Relaxed structures: amorphous Co55B29Hf16

A learned potential made each cell by melting and quenching, and DFT then relaxed it at 0 K.

A cell of the glass, with its volume free (29 B, 55 Co and 16 Hf atoms), relaxed in r2SCAN:
100
Lattice="10.2105 0 0 0 10.2105 0 0 0 10.2105" pbc="T T T"
Co 0.801 1.123 0.118
Hf 8.197 0.785 0.27
Co 8.217 6.09 0.352
B 7.033 7.706 0.419
B 10.027 9.505 0.385
B 0.028 2.782 0.585
Co 3.606 7.727 0.635
Co 1.833 9.283 0.577
Co 5.737 6.24 0.717
Co 8.38 3.421 0.845
Co 4.914 3.352 0.92
Co 1.836 3.478 1.242
B 1.266 5.529 1.213
Hf 3.287 1.256 1.494
Co 8.498 8.49 1.567
B 0.235 8.411 1.735
Co 6.324 1.786 1.782
Hf 5.714 9.341 1.773
Hf 3.607 5.366 1.919
Co 9.654 6.086 2.124
B 7.254 6.908 2.07
Co 1.749 7.307 2.223
B 8.171 1.967 2.547
Hf 0.145 0.499 2.606
Co 9.877 3.226 2.578
Hf 6.815 4.353 2.628
B 4.065 7.645 2.584
Co 3.056 9.256 2.751
Co 4.236 3.342 3.186
Co 1.318 5.086 3.234
Co 5.627 6.734 3.25
Co 7.735 10.204 3.293
B 7.383 8.179 3.351
Co 1.877 2.78 3.477
Co 9.756 8.13 3.61
Co 5.134 0.886 3.725
B 6.851 1.866 3.715
B 9.11 4.654 3.755
B 4.807 5.036 3.967
Co 8.021 6.335 4.019
B 1.54 8.598 4.059
B 3.489 1.866 4.192
Co 2.154 0.407 4.295
Co 3.126 7.076 4.27
B 10.062 5.947 4.397
Co 8.727 2.077 4.525
B 0.531 1.813 4.685
Hf 5.118 8.694 4.754
Co 0.24 3.811 4.963
Co 7.694 4.139 5.157
Co 7.885 8.546 5.297
Hf 5.349 3.098 5.419
B 9.215 7.087 5.447
Hf 2.703 4.857 5.481
Co 5.75 5.788 5.484
Co 0.917 7.266 5.475
Hf 10.187 9.817 5.68
Co 2.166 2.294 5.818
Hf 6.995 0.572 5.857
Co 3.958 0.759 5.875
Co 2.7 8.975 5.987
Co 7.745 6.222 6.467
Co 4.312 7.082 6.645
Co 10.13 2.019 6.694
B 2.408 7.128 6.69
B 6.675 4.488 6.969
Co 7.68 2.599 7.061
Hf 9.447 4.669 7.102
B 3.464 2.95 7.168
Co 9.436 7.766 7.305
B 1.148 8.276 7.402
Hf 6.541 7.974 7.507
B 8.442 9.506 7.527
Co 4.621 4.528 7.609
Co 5.044 1.778 7.651
Co 4.551 9.629 7.659
B 8.76 0.995 7.837
Co 1.614 3.688 7.759
B 3.079 5.89 7.767
Co 1.153 6.125 7.786
Hf 2.338 0.833 8.212
Co 6.862 0.307 8.394
B 8.45 6.54 8.538
Co 0.031 9.817 8.513
Co 2.829 8.187 8.553
Co 6.73 5.514 8.671
Co 9.477 2.65 8.892
Co 4.505 6.573 8.995
Hf 6.513 3.093 9.228
Co 3.505 2.998 9.294
B 8.476 4.526 9.361
Co 8.268 8.497 9.359
B 1.379 2.901 9.561
Co 2.493 5.175 9.639
Co 5.549 8.634 9.648
B 4.737 4.776 9.735
Hf 0.429 7.3 9.809
Co 5.01 0.876 9.851
Co 0.178 4.669 9.918
B 3.705 9.586 9.932

A cell of the glass, with its volume free (29 B, 55 Co and 16 Hf atoms), relaxed in r2SCAN:
100
Lattice="10.2157 0 0 0 10.2157 0 0 0 10.2157" pbc="T T T"
Co 8.683 3.702 0.135
Co 6.594 6.736 0.142
Co 6.485 0.686 0.347
Co 4.233 6.77 0.53
Co 5.646 8.909 0.627
Co 4.165 1.52 0.708
B 2.237 6.588 0.735
B 2.166 1.314 0.835
B 7.39 5.013 0.837
Co 0.522 0.042 0.929
Hf 2.925 9.089 0.899
Co 6.488 3.033 1.111
Co 0.426 7.655 1.293
Hf 8.573 1.528 1.528
Hf 0.439 4.988 1.46
Co 2.291 3.229 1.634
B 0.784 1.846 1.756
Co 3.369 5.22 2.086
B 9.435 9.225 2.124
B 4.793 10.127 2.098
B 5.663 1.493 2.174
Hf 8.328 6.906 2.185
Co 5.998 5.107 2.357
Co 8.18 4.142 2.546
Co 4.511 3.208 2.704
Co 2.394 7.121 2.722
Hf 5.184 7.634 2.716
Co 7.476 9.379 2.678
Co 0.075 3.002 3.092
Co 1.041 9.055 3.055
Hf 2.685 1.236 3.235
Co 9.748 0.53 3.595
Co 6.6 2.646 3.639
B 9.543 4.94 3.679
Co 3.397 9.109 3.709
B 7.496 0.829 3.773
Co 5.431 0.429 3.895
B 8.581 2.209 3.94
Co 0.363 6.577 3.891
Co 4.573 5.162 4.222
B 7.129 7.881 4.242
Hf 1.958 4.465 4.275
Co 7.849 5.93 4.396
B 1.72 8.134 4.644
B 6.019 6.586 4.776
B 7.028 9.597 4.81
Hf 9.364 8.521 5.012
Co 1.561 0.087 5.142
Co 3.366 7.006 5.056
Co 5.379 8.49 5.136
Co 8.125 3.642 5.235
Co 0.122 2.315 5.25
B 4.047 10.024 5.32
Hf 4.486 2.702 5.361
Co 8.142 0.927 5.693
B 2.133 2.098 5.686
B 1.454 6.7 5.694
B 10.074 0.506 5.983
Co 6.053 4.927 6.099
Hf 9.583 5.432 6.221
B 5.036 6.795 6.24
Co 5.774 0.257 6.435
Co 7.113 7.185 6.479
B 7.52 9.357 6.634
Co 1.373 3.714 6.71
Co 3.362 0.735 6.83
Co 6.711 2.644 6.761
Hf 3.265 5.398 7.134
Hf 1.771 8.804 7.064
Co 4.299 8.486 7.209
Co 1.146 1.322 7.375
B 4.978 1.717 7.502
B 5.147 3.731 7.627
Co 9.309 9.948 7.619
Co 9.063 7.732 7.681
Hf 9.23 2.47 7.766
Co 0.966 6.444 7.799
Co 3.386 2.86 8.112
Co 7.271 0.767 8.248
Co 5.382 6.456 8.233
Co 6.505 8.733 8.342
Hf 7.311 4.654 8.512
B 1.526 3.26 8.604
B 7.466 7.044 8.598
Co 4.639 0.073 8.837
Co 0.045 4.544 8.854
Co 2.863 7.332 8.973
Co 5.672 2.398 9.113
B 0.184 0.409 9.161
Co 2.322 0.557 9.21
B 4.719 8.134 9.267
Co 0.594 8.548 9.282
B 7.517 2.281 9.655
Co 2.274 4.9 9.737
Co 9.094 6.41 9.747
B 0.911 6.535 9.793
B 2.653 2.693 9.939
Co 0.591 2.255 9.992
Hf 8.383 9.017 10.125
Hf 4.703 4.355 10.185

A cell of the glass, with its volume free (29 B, 55 Co and 16 Hf atoms), relaxed in r2SCAN:
100
Lattice="10.2191 0 0 0 10.2191 0 0 0 10.2191" pbc="T T T"
B 8.012 5.257 -0.001
Co 4.818 9.092 0.096
Co 1.763 3.382 0.289
Hf 2.264 8.89 0.305
B 10.07 2.835 0.399
Co 0.889 0.979 0.512
Co 6.008 1.37 0.455
Co 6.189 3.998 0.485
Co 8.872 6.994 0.614
B 5.056 5.595 0.775
Co 4.004 2.952 0.873
Co 2.961 5.458 0.85
Co 1.039 6.774 1.25
Co 9.822 9.167 1.212
Co 9.673 4.689 1.398
Hf 7.145 9.214 1.401
B 2.356 1.852 1.566
Hf 8.069 2.788 1.825
B 9.456 0.765 1.929
Co 4.615 7.225 1.891
B 5.644 2.602 2.033
Hf 4.257 0.295 2.2
Hf 7.164 5.943 2.219
Co 0.498 2.539 2.327
B 2.92 6.395 2.503
B 9.651 6.238 2.632
B 8.737 7.788 2.563
Co 2.553 8.24 2.729
Hf 4.479 4.578 2.874
Co 6.558 1.124 3.102
Hf 1.504 4.659 3.066
Co 0.421 7.922 3.222
B 5.712 7.968 3.214
Hf 1.272 0.228 3.312
Co 2.901 2.43 3.421
B 4.985 2.355 3.693
B 7.321 7.956 3.681
Co 8.691 9.558 3.685
Co 6.534 3.639 3.824
Co 9.111 1.517 3.911
B 0.738 2.478 4.304
Co 4.026 8.742 4.334
Co 6.166 9.51 4.359
Hf 9.106 4.459 4.482
Co 3.411 6.47 4.473
Co 8.801 6.943 4.499
B 1.976 8.329 4.641
Co 4.38 0.908 4.862
Co 0.973 6.402 4.951
Hf 6.057 6.162 5.05
B 2.495 1.759 5.236
Co 0.143 8.841 5.345
Co 7.08 1.395 5.392
B 9.02 0.373 5.716
Co 1.382 3.533 5.814
B 2.474 5.31 5.846
Co 0.794 0.985 5.899
Hf 4.42 3.431 5.934
Co 7.247 3.804 6.012
Co 2.717 9.878 6.034
Co 9.244 2.36 6.104
Hf 7.663 8.629 6.214
B 8.007 5.914 6.418
Co 4.708 8.45 6.569
B 0.843 5.347 6.67
Co 9.762 6.93 6.813
Co 5.347 0.583 6.949
Co 4.101 5.931 6.919
Hf 2.065 7.641 7.025
B 6.489 2.297 7.23
Co 9.335 4.481 7.235
Co 2.966 1.769 7.271
Co 6.311 6.932 7.408
Co 9.904 9.505 7.432
Co 7.983 0.734 7.627
B 8.185 2.816 7.716
Co 2.349 4.416 7.811
B 3.683 10.128 7.96
Hf 6.587 4.632 8.188
Hf 0.495 2.199 8.33
Co 1.659 10.104 8.32
Co 6.16 8.98 8.448
Co 8.329 6.656 8.529
B 4.639 7.052 8.496
Co 5.004 2.473 8.68
B 5.072 0.423 9.043
B 3.05 2.955 8.981
B 7.145 2.168 9.079
Co 2.664 6.664 9.09
Co 4.228 4.756 9.233
Co 0.317 7.91 9.195
Co 8.357 8.916 9.228
Hf 0.347 5.339 9.304
B 6.999 0.293 9.362
B 10.17 9.919 9.5
Co 8.555 3.506 9.577
Co 3.253 1.058 9.793
Co 6.301 6.812 9.955
Co 8.697 1.024 10.196
B 4.255 7.009 10.176

A cell of the glass, with its volume free (29 B, 55 Co and 16 Hf atoms), relaxed in r2SCAN:
100
Lattice="10.2096 0 0 0 10.2096 0 0 0 10.2096" pbc="T T T"
B 9.539 8.036 0.007
Co 1.704 3.748 0.182
Hf 5.954 0.145 0.325
B 3.693 3.136 0.327
Co 8.358 4.945 0.316
B 8.533 0.77 0.388
Co 9.457 2.689 0.663
B 1.125 1.89 0.799
Hf 7.129 7.441 0.799
B 0.02 4.653 1.03
Co 1.609 10.114 1.308
B 7.413 3.334 1.364
Co 9.064 9.33 1.395
Co 5.347 2.628 1.482
Co 3.684 4.776 1.463
B 5.029 6.299 1.639
Hf 2.454 7.665 1.611
Co 9.811 6.819 1.701
Co 4.856 8.261 1.711
Co 7.533 1.349 1.933
Co 3.806 0.223 2.087
Co 2.694 2.308 2.108
B 0.722 3.337 2.086
Co 6.484 4.959 2.129
Co 1.512 5.27 2.253
B 0.493 8.921 2.49
Co 8.985 4.226 2.603
Co 6.683 9.513 2.687
Hf 9.924 1.188 2.759
B 8.122 6.049 2.934
Co 3.889 6.316 3.409
Co 6.364 7.048 3.354
Co 5.439 1.181 3.512
Co 7.104 2.984 3.501
Hf 8.71 8.302 3.694
Co 1.829 9.954 3.714
Hf 4.749 3.804 3.838
B 0.11 3.393 3.918
Co 2.046 3.602 3.907
Co 1.296 7.547 3.896
B 7.06 5.009 4.015
B 7.67 0.984 4.055
B 3.307 1.175 4.058
Co 0.008 5.551 4.136
B 2.073 5.655 4.247
Hf 4.384 8.924 4.176
Co 9.398 0.134 4.96
Co 8.863 2.672 5.031
Co 8.203 6.143 5.135
B 3.096 6.904 5.103
Co 6.674 9.708 5.166
B 2.328 8.439 5.339
B 9.955 7.15 5.484
Hf 1.178 1.646 5.624
Co 6.262 1.872 5.619
Hf 5.51 6.45 5.65
Co 3.978 2.238 5.684
Co 3.161 4.886 5.728
Co 0.692 4.145 5.934
Co 6.919 4.166 5.852
Co 3.015 10.199 5.939
B 8.029 0.875 6.002
Co 0.599 8.963 6.005
Co 1.458 6.599 6.185
B 4.877 4.075 6.357
B 8.886 4.202 6.465
Hf 8.184 8.389 6.772
Co 5.446 8.683 6.889
B 7.558 5.96 7.018
Co 9.67 5.885 7.157
Co 8.063 2.456 7.293
Co 9.597 0.447 7.398
B 6.047 4.951 7.486
Co 7.025 0.455 7.715
Hf 3.07 7.893 7.69
Co 5.728 2.918 7.774
Hf 4.541 0.447 7.91
Co 1.814 4.999 7.87
Co 4.165 5.358 7.898
Co 1.808 0.258 8.035
Hf 3.057 2.974 7.972
Co 7.825 4.527 8.326
Co 6.152 6.795 8.291
Co 0.252 8.453 8.331
Hf 10.184 3.144 8.431
B 6.623 8.805 8.688
B 8.595 1.219 8.913
Co 8.499 6.819 8.921
B 5.063 8.359 9.191
Co 8.412 9.39 9.27
B 4.913 2.268 9.598
B 3.107 5.067 9.595
Hf 0.838 6.262 9.602
Co 0.211 0.582 9.741
B 1.527 9.069 9.717
Co 7.173 2.395 9.753
Hf 5.656 4.631 9.933
Co 2.944 1.37 10.049
Co 4.136 6.737 10.016
Co 3.469 9.267 10.038
